Relaxed surfaces of Bi3Te4 (R-3m)

Miller indices refer to the conventional cell with roughly a = 4.6 Å, c = 40.7 Å. A slab's termination, or an adsorbate's site, needn't be the most stable one. Unless it was free, the lattice is the bulk crystal's, which may come from another functional.

A (0001) slab (Bi3Te4), relaxed in r2SCAN+rVV10:
7
Lattice="4.5905 0 0 -2.2953 3.9755 0 0 0 25.0308" pbc="T T F"
Te 0 0 7.203
Bi 0 2.65 8.73
Te 2.295 1.325 10.769
Bi 0 0 12.515
Te 0 2.65 14.262
Bi 2.295 1.325 16.301
Te 0 0 17.828
